Relaxed crystal structures

Tl2Si2O7 (P41212), relaxed in r2SCAN:
{"group": "P4_12_12", "cell": {"a": 6.632, "c": 12.049}, "sites": [["Tl", "8b", 0.8844, 0.3497, 0.1353], ["Si", "8b", 0.9044, 0.155, 0.6237], ["O", "4a", 0.8173, 0.1827, 0.75], ["O", "8b", 0.0753, 0.9781, 0.6251], ["O", "8b", 0.0462, 0.3398, 0.5746], ["O", "8b", 0.701, 0.1349, 0.5494]]}

Tl2Si2O7 (P21/c), relaxed in r2SCAN:
{"group": "P2_1/c", "cell": {"a": 4.732, "b": 10.639, "c": 5.613, "beta": 97.18}, "sites": [["Tl", "4e", 0.8884, 0.3484, 0.0957], ["Si", "4e", 0.3601, 0.3908, 0.6477], ["O", "2b", 0.5, 0.5, 0.5], ["O", "4e", 0.2118, 0.4545, 0.8679], ["O", "4e", 0.1186, 0.3177, 0.4669], ["O", "4e", 0.6086, 0.2954, 0.7635]]}

Pb2SiO5 (C2/c), relaxed in r2SCAN:
{"group": "C2/c", "cell": {"a": 6.984, "b": 9.469, "c": 7.4, "beta": 113.88}, "sites": [["Pb", "4b", 0, 0.5, 0], ["Pb", "4e", 0, 0.8396, 0.25], ["Si", "4e", 0, 0.1854, 0.25], ["O", "4e", 0, 0.5908, 0.25], ["O", "8f", 0.1737, 0.0809, 0.4112], ["O", "8f", 0.1043, 0.2852, 0.13]]}

Tl2SiO5 (Pnnm), relaxed in r2SCAN:
{"group": "Pnnm", "cell": {"a": 8.733, "b": 8.745, "c": 6.544}, "sites": [["Tl", "4e", 0, 0, 0.2432], ["Tl", "4g", 0.3554, 0.139, 0.5], ["Si", "4g", 0.2467, 0.2598, 0], ["O", "4g", 0.3898, 0.3735, 0.5], ["O", "4g", 0.4133, 0.3523, 0], ["O", "4g", 0.117, 0.397, 0], ["O", "8h", 0.2244, 0.1558, 0.2052]]}

Cd3SiO5 (R3m), relaxed in r2SCAN:
{"group": "R3m", "cell": {"a": 7.014, "c": 24.702}, "sites": [["Cd", "9b", 0.4995, 0.5005, 0], ["Cd", "9b", 0.1806, 0.8194, 0.1095], ["Cd", "9b", 0.8183, 0.1817, 0.8897], ["Si", "3a", 0, 0, 0.0053], ["Si", "3a", 0, 0, 0.2184], ["Si", "3a", 0, 0, 0.785], ["O", "3a", 0, 0, 0.3835], ["O", "3a", 0, 0, 0.4987], ["O", "3a", 0, 0, 0.6168], ["O", "3a", 0, 0, 0.0727], ["O", "3a", 0, 0, 0.2836], ["O", "3a", 0, 0, 0.8528], ["O", "9b", 0.8738, 0.1262, 0.983], ["O", "9b", 0.1265, 0.8735, 0.1975], ["O", "9b", 0.875, 0.125, 0.7615]]}

Cd3SiO5 (P42/mcm), relaxed in r2SCAN:
{"group": "P4_2/mcm", "cell": {"a": 4.778, "c": 10.221}, "sites": [["Cd", "2b", 0, 0, 0.25], ["Cd", "4f", 0, 0.5, 0], ["Si", "2d", 0.5, 0.5, 0.25], ["O", "2a", 0, 0, 0], ["O", "8o", 0.3063, 0.3063, 0.1564]]}
